Relaxed structures: amorphous Ti80Pb20 oxide

A learned potential made each cell by melting and quenching, and DFT then relaxed it at 0 K.

A cell of the glass, with its volume free (O65Pb7Ti29), relaxed in r2SCAN+rVV10:
101
Lattice="10.8676 0 0 0 10.8676 0 0 0 10.8676" pbc="T T T"
O 0.281 0.295 0.095
Ti 6.925 1.138 0.124
Ti 8.517 7.017 0.216
O 5.022 8.997 0.292
O 8.756 1.659 0.383
O 3.602 2.851 0.433
Ti 0.79 5.439 0.455
O 2.711 6.423 0.465
O 9.654 8.583 0.575
Ti 9.467 10.422 0.555
O 10.246 4.156 0.728
O 5.505 5.156 0.921
Ti 3.55 4.627 1.035
O 7 7.332 1.05
O 2.2 9.721 1.205
O 5.757 1.084 1.456
Pb 0.807 2.417 1.516
Ti 2.317 7.87 1.608
O 1.81 4.47 1.791
O 0.652 6.873 1.859
Ti 4.328 2.127 2.103
O 8.791 6.027 2.122
Ti 6.88 5.593 2.196
Pb 5.925 8.92 2.346
O 9.12 10.739 2.305
O 2.818 1.232 2.484
O 4.138 3.878 2.632
O 3.816 7.847 2.609
O 7.01 3.846 2.842
Ti 2.055 10.443 2.995
Ti 10.131 6.758 3.136
O 10.103 2.706 3.408
O 1.618 8.592 3.482
O 0.531 0.255 3.627
O 6.192 6.455 3.561
Ti 9.54 0.977 3.687
O 9.515 8.174 3.919
O 5.015 1.829 3.99
O 7.744 1.489 4.206
O 3.52 10.203 4.217
Ti 6.645 3.138 4.469
O 10.52 5.553 4.477
Ti 3.152 8.021 4.543
O 3.437 6.209 4.656
Ti 9.841 3.899 4.838
Pb 3.026 3.781 5.146
Ti 4.576 0.504 5.208
O 5.363 4.331 5.158
O 6.27 10.325 5.156
Ti 5.255 6.219 5.271
O 4.833 8.208 5.307
O 8.093 3.942 5.375
O 9.517 0.456 5.488
Pb 10.716 9.202 5.491
Ti 7.653 0.554 5.907
O 3.141 1.384 6.092
O 2.198 8.309 6.121
O 10.779 3.265 6.176
O 6.787 7.163 6.209
O 6.179 1.831 6.255
Ti 6.174 8.892 6.512
O 7.959 9.674 6.783
O 4.557 5.968 7.018
O 4.606 10.436 7.083
O 2.441 3.849 7.526
Pb 7.903 5.891 7.681
O 0.043 7.886 7.712
Ti 3.275 0.64 7.778
O 7.987 1.089 7.805
Pb 10.549 1.53 7.774
Pb 0.46 5.075 7.929
Ti 1.989 8.257 7.936
O 1.832 10.278 8.026
Ti 6.224 2.223 8.119
O 6.486 3.985 8.113
O 4.388 2.168 8.413
O 2.236 6.488 8.354
O 6.363 8.961 8.41
Ti 4.115 6.369 8.635
O 3.847 8.281 8.669
Ti 7.803 10.198 8.695
O 9.647 3.307 9.008
O 1.884 1.624 9.107
Ti 2.847 3.243 9.143
O 9.615 10.046 9.128
O 6.013 6.338 9.184
O 6.172 0.461 9.333
O 8.458 7.669 9.334
Ti 10.308 8.227 9.38
Ti 4.937 9.59 9.583
O 4.143 4.715 9.703
O 3.571 10.818 9.801
O 1.254 8.732 9.852
O 1.515 4.314 9.994
Ti 6.076 4.739 10.013
Ti 1.752 10.518 10.069
O 6.796 2.845 10.214
O 10.518 6.477 10.214
Ti 8.893 3.437 10.571
O 7.928 5.14 10.591
O 7.696 10.246 10.761

A cell of the glass, with its volume free (O63Pb7Ti28), relaxed in r2SCAN+rVV10:
98
Lattice="10.7502 0 0 0 10.7502 0 0 0 10.7502" pbc="T T T"
Ti 5.632 2.812 0.175
O 4.233 6.961 0.21
O 5.533 4.682 0.314
Ti 9.533 5.274 0.348
O 5.23 0.823 0.439
Ti 8.249 8.516 0.439
O 2.481 1.117 0.535
O 8.412 6.655 0.509
Ti 5.013 8.494 0.63
Ti 2.399 3.268 0.708
O 2.706 5.093 0.724
O 9.534 1.499 0.853
O 7.005 2.354 1.347
O 3.641 9.744 1.26
Ti 6.841 0.394 1.371
O 0.15 6.023 1.407
O 4.093 2.745 1.607
O 6.669 9.047 1.608
O 9.523 8.957 1.592
Pb 0.31 10.728 1.642
Pb 2.141 7.315 1.655
Ti 3.927 0.904 1.881
O 9.518 4.012 1.86
Ti 9 2.321 2.449
O 1.466 3.403 2.351
O 4.561 7.714 2.546
Pb 4.869 5.34 2.557
O 7.953 0.668 2.935
O 5.456 0.325 2.969
Ti 0.161 5.027 2.97
O 7.02 5.818 3.009
O 2.649 0.931 3.345
O 10.473 1.66 3.394
O 1.638 5.951 3.675
Pb 8.79 7.907 3.682
O 7.949 3.108 3.946
O 9.531 5.777 3.88
Ti 1.371 2.522 4.016
Pb 5.666 8.916 4.001
Ti 6.662 1.636 4.115
O 5.198 2.681 4.161
Ti 7.703 5.038 4.399
O 0.406 3.908 4.69
O 2.884 3.551 4.793
O 1.608 9.321 4.77
Ti 2.575 0.07 4.979
O 6.179 4.726 5.37
Ti 1.897 5.074 5.394
O 1.53 1.376 5.645
Ti 4.682 3.763 5.56
O 7.812 6.642 5.569
O 9.989 8.117 5.619
O 6.935 1.073 5.744
O 4.114 10.412 5.856
O 3.755 5.541 5.991
Pb 9.706 1.292 6.332
O 1.642 6.739 6.344
Ti 0.902 8.541 6.325
Ti 8.921 7.098 6.882
O 4.86 2.644 6.986
O 9.857 5.436 6.991
O 1.454 4.42 7.106
O 7.729 3.255 7.209
O 5.106 8.028 7.236
O 0.332 10.091 7.244
Ti 3.551 6.841 7.343
O 2.721 8.604 7.36
Ti 6.486 1.859 7.579
O 7.706 8.484 7.562
Ti 4.221 9.779 7.659
Pb 2.3 2.457 8.049
O 0.04 7.707 8.01
O 8.31 0.708 8.104
O 10.169 2.783 8.077
Ti 0.771 5.899 8.082
O 5.895 10.696 8.06
Ti 8.865 4.254 8.173
O 7.826 5.985 8.302
Ti 6.425 7.159 8.406
O 3.074 0.242 8.524
O 4.988 5.92 8.493
Ti 7.52 10.018 8.73
O 2.547 6.144 8.807
Ti 0.095 9.49 9.007
O 6.272 2.421 9.294
O 10.534 5.482 9.528
O 0.087 0.513 9.588
O 9.183 9.011 9.599
O 4.305 9.219 9.681
O 3.648 3.423 9.846
Ti 10.138 2.197 9.896
O 6.546 8.117 9.94
O 8.801 3.738 10.01
Ti 4.024 5.276 10.033
O 1.473 9.114 10.211
Ti 2.897 10.28 10.239
O 0.887 3.063 10.371
O 7.581 10.496 10.586

A cell of the glass, with its volume free (O63Pb7Ti28), relaxed in r2SCAN+rVV10:
98
Lattice="10.7319 0 0 0 10.7319 0 0 0 10.7319" pbc="T T T"
O 9.604 2.617 0.149
O 7.855 0.342 0.376
Pb 1.96 0.577 0.526
O 1.223 6.727 0.549
O 4.271 7.107 0.676
O 3.791 3.586 0.977
Ti 2.489 7.968 1.022
Ti 6.151 10.561 0.973
O 7.107 3.253 1.23
O 1.045 3.756 1.184
Pb 9.636 9.183 1.21
Ti -0.001 5.519 1.481
Ti 8.794 2.797 1.745
Ti 5.537 4.261 1.693
O 4.952 0.815 1.925
O 9.512 6.786 1.859
O 6.066 8.871 1.908
O 1.206 9.118 1.905
O 6.544 5.934 2.089
Ti 2.533 4.235 2.214
O 9.305 4.423 2.39
Ti 4.876 7.093 2.552
O 4.114 5.397 2.742
O 3.16 7.949 2.844
O 9.458 1.563 2.939
O 7.139 0.203 2.974
O 1.238 5.547 3.021
Ti 8.195 5.942 3.14
O 5.408 3.151 3.157
Ti 5.599 1.384 3.603
O 2.557 3.221 3.614
O 8.104 7.816 3.724
Ti 6.702 9.136 3.703
Ti 1.553 8.869 3.782
O 10.51 9.544 4.013
O 5.562 7.652 4.152
Pb 1.027 1.56 4.253
O 7.404 4.794 4.289
Ti 8.504 0.942 4.406
O 9.665 6.173 4.642
O 5.36 10.169 4.601
O 7.199 2.123 4.734
O 2.49 10.173 4.651
Ti 0.698 5.493 4.799
O 4.244 1.639 4.912
O 0.914 7.572 4.908
Ti 9.664 8.111 4.89
O 8.071 9.897 5.056
Pb 4.107 3.946 5.223
O 0.269 3.771 5.252
O 9.709 1.346 5.742
Ti 3.99 10.651 5.678
Ti 7.361 3.995 5.94
O 2.184 5.511 5.98
Pb 4.732 7.325 6.532
O 1.493 1.68 6.63
O 7.071 5.701 6.738
O 9.229 8.251 6.657
Ti 10.433 2.788 6.873
O 5.992 3.228 6.935
O 8.795 3.619 6.888
Ti 7.789 9.857 6.948
O 6.595 0.415 7.019
O 3.746 9.339 6.966
O 6.727 8.416 7.191
O 4.204 0.912 7.44
O 3.199 3.572 7.701
Ti 7.914 6.938 7.71
Ti 2.203 5.279 7.848
Ti 2.656 1.792 7.994
O 0.598 4.228 7.971
Ti 5.96 1.817 8.087
O 1.449 6.978 8.243
Pb 0.374 9.588 8.162
O 9.427 6.174 8.28
O 8.864 10.423 8.362
O 10.34 2.126 8.637
O 4.111 5.613 8.626
O 2.361 0.116 8.939
O 4.596 8.089 8.905
Ti 3.982 9.812 8.933
O 7.511 2.016 9.025
O 6.95 6.774 9.331
O 4.757 2.409 9.4
Ti 0.105 6.63 9.429
Pb 7.814 4.284 9.665
Ti 9.046 0.965 9.753
O 2.093 2.44 9.764
Ti 0.558 3.493 9.848
Ti 3.841 3.919 9.754
O 2.058 4.831 9.768
Ti 5.173 6.627 9.812
O 10.225 8.231 9.854
O 5.334 10.476 10.019
O 10.571 0.1 10.428
O 10.187 5.081 10.435
O 5.484 4.786 10.503
O 2.92 9.196 10.541

A cell of the glass, with its volume free (O63Pb7Ti28), relaxed in r2SCAN+rVV10:
98
Lattice="10.7227 0 0 0 10.7227 0 0 0 10.7227" pbc="T T T"
Ti 6.182 0.585 0.124
Ti 0.057 4.135 0.095
O 9.845 2.517 0.17
O 8.147 0.516 0.306
Ti 2.721 0.089 0.608
O 1.955 7.246 0.679
O 4.343 4.171 0.791
O 6.667 5.705 0.814
O 1.671 3.728 0.854
O 9.588 5.189 0.994
Ti 6.378 7.587 0.989
O 6.212 9.547 1.009
Ti 0.553 8.358 1.313
O 3.037 1.803 1.464
O 9.629 9.56 1.676
O 1.49 9.9 1.704
O 5.944 1.008 1.951
O 7.659 3.528 2.042
Ti 8.061 5.216 2.179
O 8.01 7.389 2.181
Pb 8.892 1.495 2.498
O 3.816 10.186 2.454
O 10.582 7.424 2.629
O 5.426 7.828 2.586
Ti 1.804 2.486 2.744
Ti 5.707 9.916 2.797
Pb 2.958 5.797 2.859
Pb 5.509 2.982 3.054
O 0.059 3.109 3.146
Ti 8.905 8.579 3.167
O 7.548 9.756 3.404
O 2.255 8.002 3.49
Ti 2.377 9.836 3.527
O 1.519 0.941 3.754
O 2.744 3.473 3.809
O 9.103 5.076 3.924
O 6.809 5.792 3.876
O 7.281 1.964 4.147
O 0.971 5.687 4.262
O 0.381 9.471 4.263
Ti 5.567 7.189 4.429
Ti 0.676 7.542 4.513
Ti 10.564 4.221 4.561
O 5.244 9.207 4.594
O 4.626 1.269 4.689
O 4.164 6.257 4.793
O 9.332 7.582 4.827
Ti 8.156 6.185 5.293
Ti 0.448 0.282 5.423
O 9.449 0.624 5.366
O 2.81 10.042 5.407
Ti 7.801 1.64 5.738
O 9.261 3.043 5.75
Ti 4.938 10.659 5.786
O 6.763 7.245 5.914
Pb 3.43 2.772 6.125
O 1.609 7.631 6.09
O 6.792 0.088 6.225
O 0.58 4.214 6.38
O 1.478 1.58 6.461
O 6.674 2.841 6.764
O 8.786 5.348 6.788
Ti 2.465 9.107 6.975
O 0.512 9.879 6.973
Ti 9.783 3.749 7.321
O 4.548 1.041 7.354
O 4.332 9.107 7.378
Pb 2.003 5.651 7.509
Pb 7.231 8.925 7.569
O 9.549 7.811 7.801
O 10.237 1.955 8.237
O 2.455 10.584 8.185
Ti 1.336 1.394 8.402
Ti 6.477 3.381 8.457
Ti 10.646 8.91 8.48
O 1.795 7.998 8.618
Ti 4.335 10.564 8.706
O 8.431 3.489 8.761
O 6.408 5.248 8.838
O 2.281 2.824 8.916
O 0.115 4.748 9.098
O 9.355 10.309 9.073
O 4.734 3.508 9.215
Pb 8.643 6.079 9.33
O 6.04 10.219 9.283
O 3.416 5.845 9.412
Ti 8.868 1.749 9.603
O 6.889 1.974 9.684
Ti 3.044 7.589 10.052
Ti 5.082 5.303 10.164
O 1.42 0.711 10.26
O 4.295 1.12 10.285
O 7.676 8.14 10.282
O 3.463 9.444 10.271
O 10.413 8.363 10.353
Ti 3.354 2.936 10.56
O 4.908 7.236 10.612
Ti 8.817 9.473 10.706
